Relaxed structures: Fm-3m Au(110) on Pnma CaMnO3(100)

3 cells of Au(110) on 1 of CaMnO3(100), with [1-1-2] along [001]; the film is strained by +4.1% and +4.0% in the plane and −3.9% along its normal. The learned potential PET-MAD placed the film on the substrate, for up to three pairs of terminations. DFT then relaxed up to 6 Å on each side of the interface, with the rest of the substrate held and the rest of the film rigid, and the same atoms of each slab alone.

The interface (24 Au, 18 Ca, 18 Mn and 54 O atoms), relaxed in r2SCAN+rVV10:
114
Lattice="5.2433 0 0 0 7.4096 0 0 0 48" pbc="T T F"
O 3.852 0.114 6.623
O 3.85 3.588 6.62
Ca 2.809 5.558 7.25
O 0.486 1.853 7.595
Ca 2.747 1.854 7.652
O 5.153 5.556 7.674
Mn 5.177 0.063 7.763
Mn 5.176 3.644 7.762
O 1.608 3.945 8.64
O 1.608 7.17 8.64
O 4.223 0.237 9.306
O 4.223 3.466 9.305
Ca 0.082 5.557 10.091
O 2.292 1.852 10.2
Mn 2.635 0.012 10.271
Mn 2.635 3.693 10.272
O 2.973 5.557 10.339
Ca 0.003 1.853 10.562
O 1.123 3.947 11.399
O 1.124 7.167 11.399
O 3.726 0.252 11.845
O 3.726 3.454 11.844
Ca 2.583 5.557 12.734
Mn 0 0 12.943
O 0.352 1.852 12.891
Mn 0 3.705 12.943
O 4.891 5.557 12.995
Ca 2.66 1.852 13.152
O 1.523 3.966 14.053
O 1.523 7.148 14.053
O 4.145 0.262 14.473
O 4.145 3.443 14.473
Ca 0.039 5.557 15.374
O 2.27 1.852 15.531
Mn 2.622 0 15.583
Mn 2.622 3.705 15.583
O 2.974 5.557 15.635
Ca 5.205 1.852 15.792
O 1.099 3.966 16.693
O 1.099 7.148 16.693
O 3.72 0.262 17.113
O 3.72 3.443 17.113
Ca 2.583 5.557 18.014
Mn 0 0 18.224
O 0.352 1.852 18.172
Mn 0 3.705 18.224
O 4.891 5.557 18.275
Ca 2.66 1.852 18.433
O 1.523 3.966 19.334
O 1.523 7.148 19.334
O 4.145 0.262 19.754
O 4.145 3.443 19.754
Ca 0.039 5.557 20.655
O 2.27 1.852 20.812
Mn 2.622 0 20.864
Mn 2.622 3.705 20.864
O 2.974 5.557 20.916
Ca 5.205 1.852 21.073
O 1.099 3.966 21.974
O 1.099 7.148 21.974
O 3.72 0.262 22.394
O 3.72 3.443 22.394
Ca 2.583 5.557 23.295
Mn 0 0 23.504
O 0.352 1.852 23.452
Mn 0 3.705 23.504
O 4.891 5.557 23.556
Ca 2.66 1.852 23.713
O 1.523 3.969 24.604
O 1.525 7.146 24.609
O 4.154 0.242 25.034
O 4.147 3.454 25.04
Ca 0.017 5.568 25.92
O 2.26 1.852 26.119
Mn 2.592 3.71 26.135
Mn 2.587 7.399 26.141
O 2.921 5.555 26.216
Ca 5.132 1.837 26.348
O 1.057 3.87 27.241
O 1.094 7.242 27.261
O 3.69 0.232 27.732
O 3.661 3.47 27.724
Ca 2.503 5.569 28.524
Ca 2.396 1.843 28.764
Mn 5.19 3.771 28.82
Mn 5.182 7.345 28.894
O 4.776 5.553 29.033
O 5.12 1.858 29.227
O 1.55 3.853 29.779
O 1.585 7.295 29.826
Au 4.636 1.955 31.41
Au 2.58 6.939 31.614
Au 0.988 4.455 31.669
Au 2.073 2.044 32.782
Au 3.643 4.46 32.761
Au 5.187 6.898 32.76
Au 4.633 2.019 34.144
Au 0.998 4.53 34.312
Au 2.736 6.918 34.288
Au 1.938 1.987 35.571
Au 3.648 4.404 35.599
Au 0.163 6.995 35.587
Au 4.56 1.965 37.025
Au 1.065 4.435 37.025
Au 2.812 6.904 37.025
Au 1.938 1.963 38.339
Au 3.686 4.433 38.339
Au 0.19 6.903 38.339
Au 4.561 1.956 39.957
Au 1.065 4.426 39.957
Au 2.813 6.896 39.957
Au 1.941 1.956 41.049
Au 3.688 4.426 41.049
Au 0.193 6.896 41.049

The slab of Pnma CaMnO3(100) alone (18 Ca, 18 Mn and 54 O atoms), relaxed in r2SCAN+rVV10:
90
Lattice="5.2433 0 0 0 7.4096 0 0 0 38.4" pbc="T T F"
O 3.852 0.114 7.597
O 3.85 3.588 7.595
Ca 2.809 5.558 8.224
O 0.486 1.853 8.569
Ca 2.747 1.854 8.627
O 5.153 5.556 8.648
Mn 5.177 0.063 8.738
Mn 5.176 3.644 8.736
O 1.608 3.945 9.614
O 1.608 7.17 9.614
O 4.223 0.237 10.281
O 4.223 3.466 10.28
Ca 0.082 5.557 11.066
Mn 2.635 0.012 11.245
O 2.292 1.852 11.174
Mn 2.635 3.693 11.246
O 2.973 5.557 11.314
Ca 0.003 1.853 11.537
O 1.123 3.947 12.374
O 1.124 7.167 12.374
O 3.726 0.252 12.819
O 3.726 3.454 12.818
Ca 2.583 5.557 13.708
Mn 0 0 13.917
O 0.352 1.852 13.865
Mn 0 3.705 13.917
O 4.891 5.557 13.969
Ca 2.66 1.852 14.126
O 1.523 3.966 15.027
O 1.523 7.148 15.027
O 4.145 0.262 15.447
O 4.145 3.443 15.447
Ca 0.039 5.557 16.348
O 2.27 1.852 16.505
Mn 2.622 0 16.557
Mn 2.622 3.705 16.557
O 2.974 5.557 16.609
Ca 5.205 1.852 16.766
O 1.099 3.966 17.668
O 1.099 7.148 17.668
O 3.72 0.262 18.087
O 3.72 3.443 18.087
Ca 2.583 5.557 18.989
O 0.352 1.852 19.146
Mn 0 0 19.198
Mn 0 3.705 19.198
O 4.891 5.557 19.25
Ca 2.66 1.852 19.407
O 1.523 3.966 20.308
O 1.523 7.148 20.308
O 4.145 0.262 20.728
O 4.145 3.443 20.728
Ca 0.039 5.557 21.629
Mn 2.622 0 21.838
O 2.27 1.852 21.786
Mn 2.622 3.705 21.838
O 2.974 5.557 21.89
Ca 5.205 1.852 22.047
O 1.099 3.966 22.948
O 1.099 7.148 22.948
O 3.72 0.262 23.368
O 3.72 3.443 23.368
Ca 2.583 5.557 24.27
O 0.352 1.852 24.427
Mn 0 0 24.479
Mn 0 3.705 24.479
O 4.891 5.557 24.53
Ca 2.66 1.852 24.688
O 1.51 3.962 25.576
O 1.51 7.153 25.576
O 4.128 0.259 26.022
O 4.128 3.445 26.023
Ca 5.241 5.557 26.851
Mn 2.638 0.003 27.14
O 2.265 1.853 27.096
Mn 2.638 3.702 27.139
O 2.934 5.557 27.195
Ca 5.153 1.852 27.335
O 1.01 3.938 28.123
O 1.01 7.176 28.123
O 3.64 0.205 28.696
O 3.641 3.499 28.698
Ca 2.632 5.557 29.601
O 0.155 1.851 29.728
Mn 0.181 3.762 29.685
Mn 0.182 7.351 29.686
O 4.945 5.557 29.845
Ca 2.533 1.852 29.935
O 1.548 3.822 30.722
O 1.55 7.291 30.722

The strained slab of Fm-3m Au(110) alone (24 Au atoms), relaxed in r2SCAN+rVV10:
24
Lattice="5.2433 0 0 0 7.4096 0 0 0 23.04" pbc="T T F"
Au 4.13 1.876 6.811
Au 0.628 4.346 6.811
Au 2.372 6.814 6.812
Au 1.505 1.877 7.896
Au 3.248 4.346 7.897
Au 4.993 6.816 7.897
Au 4.111 1.882 9.51
Au 0.618 4.352 9.51
Au 2.367 6.822 9.51
Au 1.487 1.883 10.773
Au 3.237 4.354 10.774
Au 4.986 6.824 10.773
Au 4.106 1.883 12.241
Au 0.61 4.353 12.241
Au 2.358 6.823 12.241
Au 1.484 1.881 13.555
Au 3.232 4.351 13.555
Au 4.979 6.821 13.555
Au 4.106 1.874 15.173
Au 0.611 4.344 15.173
Au 2.359 6.814 15.173
Au 1.486 1.874 16.264
Au 3.234 4.344 16.264
Au 4.982 6.814 16.264
